Relaxed surfaces of Cu3RuO6 (R-3)

Miller indices refer to the conventional cell with roughly a = 8.8 Å, c = 9.3 Å. A slab's termination, or an adsorbate's site, needn't be the most stable one. Unless it was free, the lattice is the bulk crystal's, which may come from another functional.

A (12-32) slab with CO added as an adsorbate (CCu18O37Ru6, net moment 1.2 μB), relaxed in RPBE with the first 35 atoms held:
62
Lattice="8.1141 0 0 -0.8473 10.7344 0 0 0 21.397" pbc="T T F"
O 3.428 9.683 5.98
O 1.512 5.404 6.057
O 7.317 3.585 6.414
O 6.035 9.325 6.515
Cu 5.633 0.068 6.6
O 1.454 0.464 6.598
Cu -0.293 5.413 6.556
O 3.738 6.605 6.689
Cu 5.153 7.713 6.668
Cu 0.485 2.208 6.809
O 4.084 1.183 6.928
O 4.479 4.055 6.869
Ru 2.961 4.998 7.079
Ru 2.059 10.299 7.076
O 1.394 8.585 7.213
O 2.072 3.153 7.344
O 7.051 0.986 7.46
O 6.556 6.568 7.456
Cu 6.181 3.879 7.928
Cu 7.019 9.872 8.039
Cu 1.213 7.194 8.441
Cu 3.409 2.351 8.465
O 2.669 5.222 8.931
O 2.488 10.499 8.915
O 7.606 3.065 9.085
O 7.196 8.434 9.343
Ru 6.843 1.273 9.449
O 5.101 2.215 9.417
Cu 1.041 4.201 9.395
Ru 6.42 6.64 9.449
O 4.591 7.339 9.427
O 0.471 0.331 9.48
O 0.134 5.942 9.47
Cu 3.684 9.079 9.502
O 5.643 4.846 9.554
O 5.213 10.285 9.822
O 2.327 2.845 10.093
Cu 3.721 5.984 10.453
Cu 1.758 0.205 10.846
Cu 5.789 3.413 10.822
O 2.534 7.799 10.864
Cu 6.35 9.091 10.999
O 6.511 6.881 11.336
O 6.573 1.643 11.467
O 3.313 4.819 11.815
O 2.442 10.326 11.834
Ru 2.617 3.134 11.919
O 0.207 9.321 11.911
Cu 4.956 0.447 12.089
O 1.33 1.631 12.196
Cu -0.199 2.705 12.314
O 6.669 4.127 12.326
Cu -0.364 5.668 12.292
Ru 1.723 8.419 12.345
O 4.027 2.169 12.408
O 5.3 9.717 12.464
O 1.081 3.965 12.781
O 0.844 6.923 12.889
O 2.831 8.547 13.72
Cu 4.841 8.578 13.839
C 5.402 7.559 15.222
O 5.778 6.931 16.104

A (12-32) slab with CO added as an adsorbate (CCu18O37Ru6, net moment 1.4 μB), relaxed in RPBE with the first 35 atoms held:
62
Lattice="8.1141 0 0 -0.8473 10.7344 0 0 0 21.397" pbc="T T F"
O 3.428 9.683 5.98
O 1.512 5.404 6.057
O 7.317 3.585 6.414
O 6.035 9.325 6.515
Cu 5.633 0.068 6.6
O 1.454 0.464 6.598
Cu -0.293 5.413 6.556
O 3.738 6.605 6.689
Cu 5.153 7.713 6.668
Cu 0.485 2.208 6.809
O 4.084 1.183 6.928
O 4.479 4.055 6.869
Ru 2.961 4.998 7.079
Ru 2.059 10.299 7.076
O 1.394 8.585 7.213
O 2.072 3.153 7.344
O 7.051 0.986 7.46
O 6.556 6.568 7.456
Cu 6.181 3.879 7.928
Cu 7.019 9.872 8.039
Cu 1.213 7.194 8.441
Cu 3.409 2.351 8.465
O 2.669 5.222 8.931
O 2.488 10.499 8.915
O 7.606 3.065 9.085
O 7.196 8.434 9.343
Ru 6.843 1.273 9.449
O 5.101 2.215 9.417
Cu 1.041 4.201 9.395
Ru 6.42 6.64 9.449
O 4.591 7.339 9.427
O 0.471 0.331 9.48
O 0.134 5.942 9.47
Cu 3.684 9.079 9.502
O 5.643 4.846 9.554
O 5.159 10.281 9.829
O 2.357 2.857 10.158
O 2.063 7.918 10.204
Cu 3.84 5.869 10.372
Cu 1.811 0.259 10.826
Cu 5.877 3.427 10.817
Cu 6.405 9.353 10.921
O 6.483 6.506 11.424
O 6.627 1.649 11.477
O 3.35 4.827 11.772
Ru 1.319 8.343 11.807
Ru 2.684 3.143 11.994
O 2.095 9.934 12.085
O 1.424 1.566 12.221
O -0.402 8.808 12.158
Cu -0.113 2.635 12.345
O 6.801 4.061 12.347
Cu -0.077 5.526 12.29
O 5.176 9.826 12.564
Cu 5.194 0.855 12.698
O 1.3 6.819 12.742
O 4.044 2.323 12.767
O 1.153 3.923 12.848
Cu 6.112 7.48 12.916
C 4.996 9.563 13.884
O 5.408 8.454 14.372
O 4.382 10.488 14.5

A (12-32) slab with O2H added as an adsorbate (Cu24HO50Ru8, net moment 1.3 μB), relaxed in r2SCAN with the first 40 atoms held:
83
Lattice="7.9036 0 0 -0.8802 10.5032 0 0 0 23.6678" pbc="T T F"
O 3.676 6.258 6.339
O 3.501 9.108 6.323
O 7.115 3.513 6.509
Cu 7.318 5.308 6.626
O 5.894 9.155 6.629
O 3.963 1.016 6.734
Cu 4.779 7.665 6.721
Cu 4.637 10.476 6.736
O 1.151 0.371 6.805
O 1.177 5.73 6.776
Cu 0.362 2.104 6.9
O 1.998 3.02 7.055
O 4.358 3.814 7.09
Ru 2.835 4.864 7.069
O 1.042 8.391 7.084
Ru 1.914 10.002 7.065
O 6.108 6.479 7.377
O 6.638 1.193 7.472
Cu -0.743 9.589 7.923
Cu 5.966 3.722 8.024
Cu 3.385 2.259 8.195
Cu 1.017 7.001 8.298
O 2.576 5.009 8.884
O 2.245 10.235 8.865
O 7.317 3.017 9.175
O 4.336 7.172 9.245
O 0.031 5.708 9.283
O 6.939 8.234 9.254
O 0.428 0.367 9.391
O 4.843 2.067 9.385
Cu 0.969 4.045 9.384
Ru 6.119 6.497 9.371
Cu 3.456 8.847 9.44
Ru 6.638 1.25 9.454
O 5.316 4.708 9.507
O 4.98 9.941 9.713
O 1.865 7.827 9.803
O 2.136 2.646 9.86
Cu 2.012 0.191 10.369
Cu 3.404 5.933 10.355
Cu 6.307 9.111 10.813
Cu 4.939 3.364 10.873
O 6.383 1.538 11.33
O 6.171 6.599 11.312
O 2.476 9.849 11.478
O 3.108 4.571 11.679
Ru 1.718 8.01 11.705
O 0.007 8.911 11.745
Cu 4.888 0.429 11.787
Ru 2.233 2.827 11.772
O 0.43 3.604 11.845
Cu 7.357 5.239 11.834
O 3.502 7.229 11.771
O 1.381 1.067 11.905
O 3.977 2.103 11.984
O 1.052 6.261 11.951
O 5.301 9.65 12.368
O 5.9 4.106 12.519
Cu 7.522 2.137 12.686
Cu 4.993 7.149 12.908
Cu 2.372 5.498 13.179
Cu 0.352 10.142 13.175
O 1.732 8.078 13.699
O 2.049 2.876 13.792
O 6.359 6.398 14.01
O 7.19 1.036 14.074
O 4.044 5.58 14.164
Cu 0.094 7.213 14.237
Ru 5.487 4.5 14.252
O -0.632 8.957 14.332
Ru 5.617 9.851 14.269
Cu 3.437 1.706 14.408
O 4.372 8.374 14.361
Cu 2.793 9.378 14.399
O 2.371 0.173 14.522
Cu 0.748 3.954 14.587
O 1.18 5.758 14.602
O 4.749 0.286 14.841
O 4.562 3.077 14.829
O 6.942 4.111 15.21
H 5.189 0.299 16.272
O 5.888 9.865 16.261
O 4.977 10.494 17.003

A (12-32) slab with CO added as an adsorbate (CCu24O49Ru8, net moment 2.5 μB), relaxed in r2SCAN with the first 40 atoms held:
82
Lattice="7.9036 0 0 -0.8802 10.5032 0 0 0 23.6678" pbc="T T F"
O 3.676 6.258 6.339
O 3.501 9.108 6.323
O 7.115 3.513 6.509
Cu 7.318 5.308 6.626
O 5.894 9.155 6.629
O 3.963 1.016 6.734
Cu 4.779 7.665 6.721
Cu 4.637 10.476 6.736
O 1.151 0.371 6.805
O 1.177 5.73 6.776
Cu 0.362 2.104 6.9
O 1.998 3.02 7.055
O 4.358 3.814 7.09
Ru 2.835 4.864 7.069
O 1.042 8.391 7.084
Ru 1.914 10.002 7.065
O 6.108 6.479 7.377
O 6.638 1.193 7.472
Cu -0.743 9.589 7.923
Cu 5.966 3.722 8.024
Cu 3.385 2.259 8.195
Cu 1.017 7.001 8.298
O 2.576 5.009 8.884
O 2.245 10.235 8.865
O 7.317 3.017 9.175
O 4.336 7.172 9.245
O 0.031 5.708 9.283
O 6.939 8.234 9.254
O 0.428 0.367 9.391
O 4.843 2.067 9.385
Cu 0.969 4.045 9.384
Ru 6.119 6.497 9.371
Cu 3.456 8.847 9.44
Ru 6.638 1.25 9.454
O 5.316 4.708 9.507
O 4.98 9.941 9.713
O 1.865 7.827 9.803
O 2.136 2.646 9.86
Cu 2.012 0.191 10.369
Cu 3.404 5.933 10.355
Cu 6.304 9.11 10.81
Cu 4.938 3.365 10.868
O 6.386 1.529 11.338
O 6.171 6.599 11.313
O 2.472 9.847 11.477
O 3.113 4.568 11.677
Ru 1.713 8.006 11.704
O 0.004 8.913 11.738
Cu 4.884 0.423 11.777
Ru 2.236 2.827 11.772
Cu 7.356 5.237 11.83
O 3.496 7.22 11.78
O 1.382 1.064 11.906
O 0.432 3.604 11.858
O 1.052 6.254 11.94
O 3.979 2.099 11.976
O 5.274 9.62 12.356
O 5.897 4.112 12.506
Cu 7.524 2.129 12.69
Cu 4.994 7.165 12.912
Cu 2.372 5.494 13.175
Cu 0.335 10.141 13.172
O 1.723 8.062 13.696
O 2.069 2.88 13.795
O 6.344 6.398 14.022
O 7.236 1.034 14.087
Ru 5.485 4.491 14.242
O 4.033 5.551 14.187
Cu 0.086 7.207 14.218
O -0.633 8.949 14.316
Ru 5.584 9.864 14.252
Cu 3.45 1.688 14.382
O 4.358 8.35 14.397
Cu 2.787 9.369 14.384
O 2.367 0.171 14.51
Cu 0.746 3.944 14.576
O 1.168 5.751 14.591
O 4.728 0.275 14.774
O 4.593 3.04 14.802
O 6.942 4.108 15.207
C 5.756 9.948 16.299
O 5.824 9.978 17.423

A (12-32) slab with CO added as an adsorbate (CCu24O49Ru8, net moment 4.2 μB), relaxed in r2SCAN with the first 40 atoms held:
82
Lattice="7.9036 0 0 -0.8802 10.5032 0 0 0 23.6678" pbc="T T F"
O 3.676 6.258 6.339
O 3.501 9.108 6.323
O 7.115 3.513 6.509
Cu 7.318 5.308 6.626
O 5.894 9.155 6.629
O 3.963 1.016 6.734
Cu 4.779 7.665 6.721
Cu 4.637 10.476 6.736
O 1.151 0.371 6.805
O 1.177 5.73 6.776
Cu 0.362 2.104 6.9
O 1.998 3.02 7.055
O 4.358 3.814 7.09
Ru 2.835 4.864 7.069
O 1.042 8.391 7.084
Ru 1.914 10.002 7.065
O 6.108 6.479 7.377
O 6.638 1.193 7.472
Cu -0.743 9.589 7.923
Cu 5.966 3.722 8.024
Cu 3.385 2.259 8.195
Cu 1.017 7.001 8.298
O 2.576 5.009 8.884
O 2.245 10.235 8.865
O 7.317 3.017 9.175
O 4.336 7.172 9.245
O 0.031 5.708 9.283
O 6.939 8.234 9.254
O 0.428 0.367 9.391
O 4.843 2.067 9.385
Cu 0.969 4.045 9.384
Ru 6.119 6.497 9.371
Cu 3.456 8.847 9.44
Ru 6.638 1.25 9.454
O 5.316 4.708 9.507
O 4.98 9.941 9.713
O 1.865 7.827 9.803
O 2.136 2.646 9.86
Cu 2.012 0.191 10.369
Cu 3.404 5.933 10.355
Cu 4.921 3.354 10.811
Cu 6.323 9.094 10.8
O 6.198 6.645 11.304
O 6.477 1.461 11.361
O 2.467 9.856 11.464
Cu 4.88 0.448 11.722
O 3.022 4.599 11.67
Ru 1.715 8.03 11.714
Ru 2.198 2.8 11.822
O 0.39 3.577 11.811
Cu 7.37 5.244 11.769
O 3.499 7.253 11.767
O 0.008 8.907 11.771
O 1.385 1.05 11.913
O 3.993 2.118 11.925
O 1.026 6.255 12.019
O 5.756 4.288 12.259
O 5.209 9.562 12.3
Cu 7.372 2.301 12.853
Cu 4.914 7.02 12.997
Cu 2.323 5.469 13.165
Cu 0.301 10.186 13.233
O 1.682 8.114 13.698
O 2.184 2.873 13.753
O 7.265 0.931 14.093
Ru 5.547 4.411 14.081
O 3.977 5.444 14.061
O 6.323 6.275 14.134
Ru 5.533 9.811 14.097
Cu 0.073 7.18 14.242
O 7.22 3.618 14.3
O -0.734 8.916 14.348
Cu 3.525 1.672 14.406
O 4.353 8.301 14.434
Cu 2.799 9.347 14.432
O 2.419 0.167 14.536
O 1.212 5.774 14.609
O 4.82 0.21 14.817
O 4.685 3.038 14.806
Cu 1.015 3.924 15.086
C 1.625 3.605 16.769
O 2.049 3.474 17.811

A (12-32) slab with CO added as an adsorbate (CCu24O49Ru8, net moment 1.4 μB), relaxed in r2SCAN with the first 40 atoms held:
82
Lattice="7.9036 0 0 -0.8802 10.5032 0 0 0 23.6678" pbc="T T F"
O 3.676 6.258 6.339
O 3.501 9.108 6.323
O 7.115 3.513 6.509
Cu 7.318 5.308 6.626
O 5.894 9.155 6.629
O 3.963 1.016 6.734
Cu 4.779 7.665 6.721
Cu 4.637 10.476 6.736
O 1.151 0.371 6.805
O 1.177 5.73 6.776
Cu 0.362 2.104 6.9
O 1.998 3.02 7.055
O 4.358 3.814 7.09
Ru 2.835 4.864 7.069
O 1.042 8.391 7.084
Ru 1.914 10.002 7.065
O 6.108 6.479 7.377
O 6.638 1.193 7.472
Cu -0.743 9.589 7.923
Cu 5.966 3.722 8.024
Cu 3.385 2.259 8.195
Cu 1.017 7.001 8.298
O 2.576 5.009 8.884
O 2.245 10.235 8.865
O 7.317 3.017 9.175
O 4.336 7.172 9.245
O 0.031 5.708 9.283
O 6.939 8.234 9.254
O 0.428 0.367 9.391
O 4.843 2.067 9.385
Cu 0.969 4.045 9.384
Ru 6.119 6.497 9.371
Cu 3.456 8.847 9.44
Ru 6.638 1.25 9.454
O 5.316 4.708 9.507
O 4.98 9.941 9.713
O 1.865 7.827 9.803
O 2.136 2.646 9.86
Cu 2.012 0.191 10.369
Cu 3.404 5.933 10.355
Cu 6.339 9.118 10.789
Cu 4.923 3.383 10.877
O 6.392 1.531 11.325
O 6.156 6.568 11.318
O 2.458 9.847 11.472
Cu 4.858 0.446 11.723
O 3.147 4.568 11.669
Ru 1.701 8.005 11.716
Ru 2.235 2.828 11.8
O 0.446 3.615 11.84
O 3.495 7.231 11.769
O -0.007 8.888 11.788
O 1.381 1.066 11.925
Cu 7.358 5.237 11.89
O 1.068 6.24 11.92
O 3.99 2.111 11.973
O 5.256 9.621 12.294
O 5.948 4.055 12.622
Cu 7.525 2.168 12.688
Cu 4.974 7.129 12.883
Cu 2.342 5.44 13.166
Cu 0.357 10.146 13.232
O 1.693 8.07 13.704
O 2.146 2.9 13.776
O 6.298 6.381 13.963
O 7.202 1.03 14.058
Ru 5.558 9.851 14.103
O 3.972 5.486 14.241
Cu 0.044 7.186 14.243
Ru 5.448 4.498 14.327
O 4.382 8.307 14.35
Cu 3.509 1.649 14.41
O -0.727 8.968 14.399
Cu 2.81 9.327 14.408
O 1.126 5.648 14.548
O 2.414 0.148 14.565
O 4.817 0.194 14.819
O 4.638 3.002 14.864
Cu 0.809 3.882 14.989
O 6.833 4.353 15.397
C 0.731 2.416 16.198
O 0.626 1.576 16.939

A (12-32) slab with CO added as an adsorbate (CCu24O49Ru8, net moment 1 μB), relaxed in r2SCAN with the first 40 atoms held:
82
Lattice="7.9036 0 0 -0.8802 10.5032 0 0 0 23.6678" pbc="T T F"
O 3.676 6.258 6.339
O 3.501 9.108 6.323
O 7.115 3.513 6.509
Cu 7.318 5.308 6.626
O 5.894 9.155 6.629
O 3.963 1.016 6.734
Cu 4.779 7.665 6.721
Cu 4.637 10.476 6.736
O 1.151 0.371 6.805
O 1.177 5.73 6.776
Cu 0.362 2.104 6.9
O 1.998 3.02 7.055
O 4.358 3.814 7.09
Ru 2.835 4.864 7.069
O 1.042 8.391 7.084
Ru 1.914 10.002 7.065
O 6.108 6.479 7.377
O 6.638 1.193 7.472
Cu -0.743 9.589 7.923
Cu 5.966 3.722 8.024
Cu 3.385 2.259 8.195
Cu 1.017 7.001 8.298
O 2.576 5.009 8.884
O 2.245 10.235 8.865
O 7.317 3.017 9.175
O 4.336 7.172 9.245
O 0.031 5.708 9.283
O 6.939 8.234 9.254
O 0.428 0.367 9.391
O 4.843 2.067 9.385
Cu 0.969 4.045 9.384
Ru 6.119 6.497 9.371
Cu 3.456 8.847 9.44
Ru 6.638 1.25 9.454
O 5.316 4.708 9.507
O 4.98 9.941 9.713
O 1.865 7.827 9.803
O 2.136 2.646 9.86
Cu 2.012 0.191 10.369
Cu 3.404 5.933 10.355
Cu 4.966 3.343 10.828
Cu 6.329 9.161 10.828
O 6.248 6.662 11.308
O 6.503 1.384 11.373
O 2.495 9.829 11.449
O 3.059 4.587 11.682
Ru 1.694 8.01 11.676
Cu 4.908 0.392 11.788
Ru 2.274 2.825 11.787
O 0.436 3.589 11.79
Cu 7.383 5.225 11.77
O 3.453 7.164 11.809
O -0.016 8.963 11.832
O 4.028 2.098 11.932
O 1.404 1.069 11.959
O 1.002 6.291 12.022
O 5.777 4.278 12.321
O 5.21 9.477 12.564
Cu 7.505 2.229 12.784
Cu 5.091 7.061 12.787
Cu 0.795 10.109 13.117
Cu 2.383 5.616 13.161
O 1.416 8.384 13.705
O 2.247 2.89 13.759
O 7.482 0.9 14.095
O 6.326 6.172 14.073
Ru 5.689 4.356 14.161
O 7.301 3.462 14.348
Ru 5.756 9.888 14.303
Cu 0.002 7.189 14.381
O 4.044 7.603 14.432
O 2.645 0.212 14.549
Cu 3.554 1.779 14.543
O 3.874 5.375 14.461
Cu 1.103 4.084 14.578
Cu 2.867 9.178 14.614
O 1.258 5.883 14.685
O 4.844 2.944 14.9
O 6.861 8.676 14.915
C 3.928 6.522 15.212
O 4.278 10.218 15.222
O 3.871 6.53 16.408

A (12-32) slab with C added as an adsorbate (CCu18O36Ru6, net moment 1.8 μB), relaxed in RPBE with the first 35 atoms held:
61
Lattice="8.1141 0 0 -0.8473 10.7344 0 0 0 21.397" pbc="T T F"
O 3.428 9.683 5.98
O 1.512 5.404 6.057
O 7.317 3.585 6.414
O 6.035 9.325 6.515
Cu 5.633 0.068 6.6
O 1.454 0.464 6.598
Cu -0.293 5.413 6.556
O 3.738 6.605 6.689
Cu 5.153 7.713 6.668
Cu 0.485 2.208 6.809
O 4.084 1.183 6.928
O 4.479 4.055 6.869
Ru 2.961 4.998 7.079
Ru 2.059 10.299 7.076
O 1.394 8.585 7.213
O 2.072 3.153 7.344
O 7.051 0.986 7.46
O 6.556 6.568 7.456
Cu 6.181 3.879 7.928
Cu 7.019 9.872 8.039
Cu 1.213 7.194 8.441
Cu 3.409 2.351 8.465
O 2.669 5.222 8.931
O 2.488 10.499 8.915
O 7.606 3.065 9.085
O 7.196 8.434 9.343
Ru 6.843 1.273 9.449
O 5.101 2.215 9.417
Cu 1.041 4.201 9.395
Ru 6.42 6.64 9.449
O 4.591 7.339 9.427
O 0.471 0.331 9.48
O 0.134 5.942 9.47
Cu 3.684 9.079 9.502
O 5.643 4.846 9.554
O 5.225 10.323 9.859
O 2.22 2.846 10.254
Cu 1.133 10.401 10.438
Cu 3.64 6.08 10.484
O 2.046 7.42 10.657
Cu 5.537 3.503 10.962
Cu 6.585 9.355 10.967
O 2.709 9.807 11.407
O 7.139 1.603 11.472
O 6.342 7.029 11.49
O 0.335 9.378 11.926
Cu 3.985 0.726 11.98
Ru 2.638 3.324 11.988
O 3.088 5.06 11.976
O 4.283 2.496 12.267
Ru 1.677 8.123 12.274
Cu 4.79 7.513 12.401
O 6.322 4.333 12.538
O 5.957 10.33 12.55
C 7.037 0.861 12.583
Cu 7.386 5.801 12.556
Cu 7.778 3.355 13.108
O 0.64 6.898 13.096
O 3.219 7.982 13.212
O 1.487 2.903 13.273
O 7.183 1.491 13.682

A (12-32) slab with OH added as an adsorbate (Cu24HO49Ru8, net moment 1.6 μB), relaxed in r2SCAN with the first 40 atoms held:
82
Lattice="7.9036 0 0 -0.8802 10.5032 0 0 0 23.6678" pbc="T T F"
O 3.676 6.258 6.339
O 3.501 9.108 6.323
O 7.115 3.513 6.509
Cu 7.318 5.308 6.626
O 5.894 9.155 6.629
O 3.963 1.016 6.734
Cu 4.779 7.665 6.721
Cu 4.637 10.476 6.736
O 1.151 0.371 6.805
O 1.177 5.73 6.776
Cu 0.362 2.104 6.9
O 1.998 3.02 7.055
O 4.358 3.814 7.09
Ru 2.835 4.864 7.069
O 1.042 8.391 7.084
Ru 1.914 10.002 7.065
O 6.108 6.479 7.377
O 6.638 1.193 7.472
Cu -0.743 9.589 7.923
Cu 5.966 3.722 8.024
Cu 3.385 2.259 8.195
Cu 1.017 7.001 8.298
O 2.576 5.009 8.884
O 2.245 10.235 8.865
O 7.317 3.017 9.175
O 4.336 7.172 9.245
O 0.031 5.708 9.283
O 6.939 8.234 9.254
O 0.428 0.367 9.391
O 4.843 2.067 9.385
Cu 0.969 4.045 9.384
Ru 6.119 6.497 9.371
Cu 3.456 8.847 9.44
Ru 6.638 1.25 9.454
O 5.316 4.708 9.507
O 4.98 9.941 9.713
O 1.865 7.827 9.803
O 2.136 2.646 9.86
Cu 2.012 0.191 10.369
Cu 3.404 5.933 10.355
Cu 4.907 3.368 10.813
Cu 6.251 9.053 10.895
O 6.264 6.659 11.214
O 6.498 1.388 11.363
O 2.472 9.867 11.449
O 3.03 4.622 11.672
Cu 7.42 5.268 11.722
O 3.474 7.288 11.666
Ru 1.693 8.085 11.721
Cu 4.922 0.356 11.844
Ru 2.235 2.803 11.8
O 0.427 3.595 11.84
O 1.419 1.084 11.898
O -0.017 8.946 11.85
O 4.037 2.109 11.95
O 0.991 6.33 12.123
O 5.779 4.355 12.273
O 5.151 9.374 12.535
Cu 7.25 2.378 12.828
Cu 4.544 7.617 13.143
Cu 2.415 5.615 13.155
Cu 0.367 10.242 13.24
O 1.842 8.236 13.734
O 2.244 2.899 13.768
O 7.292 0.835 13.888
O 4.102 5.911 13.897
Ru 5.617 4.709 14.058
O 7.162 3.558 14.368
O 2.477 0.335 14.508
Cu 3.656 1.849 14.458
Cu 1.013 4.043 14.547
O 6.509 6.217 14.516
Cu 0.248 7.253 14.466
O -0.61 8.972 14.542
Cu 2.865 9.556 14.546
O 1.385 5.815 14.726
Ru 5.699 9.946 14.712
O 4.441 8.534 14.788
O 4.591 3.497 14.859
O 4.845 0.435 15.053
O 6.027 10.167 16.532
H 6.155 0.166 16.886

A (12-32) slab with OH added as an adsorbate (Cu24HO49Ru8, net moment 1.1 μB), relaxed in r2SCAN with the first 40 atoms held:
82
Lattice="7.9036 0 0 -0.8802 10.5032 0 0 0 23.6678" pbc="T T F"
O 3.676 6.258 6.339
O 3.501 9.108 6.323
O 7.115 3.513 6.509
Cu 7.318 5.308 6.626
O 5.894 9.155 6.629
O 3.963 1.016 6.734
Cu 4.779 7.665 6.721
Cu 4.637 10.476 6.736
O 1.151 0.371 6.805
O 1.177 5.73 6.776
Cu 0.362 2.104 6.9
O 1.998 3.02 7.055
O 4.358 3.814 7.09
Ru 2.835 4.864 7.069
O 1.042 8.391 7.084
Ru 1.914 10.002 7.065
O 6.108 6.479 7.377
O 6.638 1.193 7.472
Cu -0.743 9.589 7.923
Cu 5.966 3.722 8.024
Cu 3.385 2.259 8.195
Cu 1.017 7.001 8.298
O 2.576 5.009 8.884
O 2.245 10.235 8.865
O 7.317 3.017 9.175
O 4.336 7.172 9.245
O 0.031 5.708 9.283
O 6.939 8.234 9.254
O 0.428 0.367 9.391
O 4.843 2.067 9.385
Cu 0.969 4.045 9.384
Ru 6.119 6.497 9.371
Cu 3.456 8.847 9.44
Ru 6.638 1.25 9.454
O 5.316 4.708 9.507
O 4.98 9.941 9.713
O 1.865 7.827 9.803
O 2.136 2.646 9.86
Cu 2.012 0.191 10.369
Cu 3.404 5.933 10.355
Cu 6.354 9.148 10.817
Cu 4.848 3.389 10.855
O 6.411 1.522 11.303
O 6.192 6.529 11.301
O 2.458 9.83 11.477
O 3.183 4.534 11.605
Ru 1.714 7.983 11.686
Cu 4.881 0.399 11.753
Ru 2.197 2.787 11.794
O 3.466 7.178 11.816
O -0.007 8.862 11.845
O 3.96 2.083 11.939
Cu 7.382 5.171 11.873
O 1.332 1.082 11.962
O 1.062 6.244 12.046
O 0.444 3.534 12.051
O 5.287 9.468 12.405
O 5.948 4.078 12.681
Cu 5.049 7.202 12.834
Cu 7.271 2.032 12.862
Cu 0.7 10.107 13.138
Cu 2.489 5.347 13.153
O 5.811 1.105 13.724
O 2.407 3.111 13.799
O 1.488 8.351 13.781
O 6.412 6.507 13.975
O 4.13 5.63 14.184
Cu 0.242 6.979 14.242
O 4.279 8.303 14.345
Ru 5.32 9.894 14.298
Ru 5.58 4.63 14.379
O 2.557 0.349 14.547
Cu 3.775 1.795 14.483
O 0.157 2.143 14.625
H 0.921 1.54 14.695
Cu 0.834 3.849 14.652
O 1.431 5.581 14.658
Cu 2.744 9.324 14.702
O 6.863 9.697 14.908
O 4.765 3.206 15.068
O 7.092 4.487 15.311
O 3.961 10.373 15.518

A (12-32) slab with H2O added as an adsorbate (Cu24H2O49Ru8, net moment 3 μB), relaxed in r2SCAN with the first 40 atoms held:
83
Lattice="7.9036 0 0 -0.8802 10.5032 0 0 0 23.6678" pbc="T T F"
O 3.676 6.258 6.339
O 3.501 9.108 6.323
O 7.115 3.513 6.509
Cu 7.318 5.308 6.626
O 5.894 9.155 6.629
O 3.963 1.016 6.734
Cu 4.779 7.665 6.721
Cu 4.637 10.476 6.736
O 1.151 0.371 6.805
O 1.177 5.73 6.776
Cu 0.362 2.104 6.9
O 1.998 3.02 7.055
O 4.358 3.814 7.09
Ru 2.835 4.864 7.069
O 1.042 8.391 7.084
Ru 1.914 10.002 7.065
O 6.108 6.479 7.377
O 6.638 1.193 7.472
Cu -0.743 9.589 7.923
Cu 5.966 3.722 8.024
Cu 3.385 2.259 8.195
Cu 1.017 7.001 8.298
O 2.576 5.009 8.884
O 2.245 10.235 8.865
O 7.317 3.017 9.175
O 4.336 7.172 9.245
O 0.031 5.708 9.283
O 6.939 8.234 9.254
O 0.428 0.367 9.391
O 4.843 2.067 9.385
Cu 0.969 4.045 9.384
Ru 6.119 6.497 9.371
Cu 3.456 8.847 9.44
Ru 6.638 1.25 9.454
O 5.316 4.708 9.507
O 4.98 9.941 9.713
O 1.865 7.827 9.803
O 2.136 2.646 9.86
Cu 2.012 0.191 10.369
Cu 3.404 5.933 10.355
Cu 4.934 3.353 10.814
Cu 6.304 9.092 10.814
O 6.199 6.647 11.308
O 6.468 1.468 11.366
O 2.484 9.853 11.463
O 3.022 4.581 11.662
Ru 1.708 8.037 11.711
O 0.016 8.934 11.742
Cu 4.898 0.432 11.756
Ru 2.217 2.797 11.789
Cu 7.366 5.246 11.78
O 3.499 7.229 11.774
O 1.392 1.058 11.906
O 3.998 2.109 11.92
O 0.403 3.584 11.892
O 1.016 6.276 11.996
O 5.763 4.28 12.281
O 5.229 9.574 12.354
Cu 7.325 2.281 12.873
Cu 4.947 7.062 12.981
Cu 2.372 5.568 13.149
Cu 0.294 10.185 13.197
O 1.721 8.077 13.691
O 2.218 2.815 13.789
O 7.312 0.911 14.106
Ru 5.501 4.437 14.092
O 3.983 5.496 14.074
O 6.341 6.283 14.118
Cu 0.084 7.175 14.248
Ru 5.566 9.793 14.192
O -0.662 8.909 14.302
Cu 3.536 1.634 14.411
O 7.145 3.559 14.416
O 4.358 8.288 14.449
Cu 2.808 9.333 14.412
O 2.406 0.146 14.518
Cu 1.004 3.982 14.532
O 1.22 5.772 14.669
O 4.786 0.222 14.829
O 4.646 3.037 14.815
O 5.904 9.958 16.38
H 6.823 10.253 16.434
H 6.234 0.224 16.582
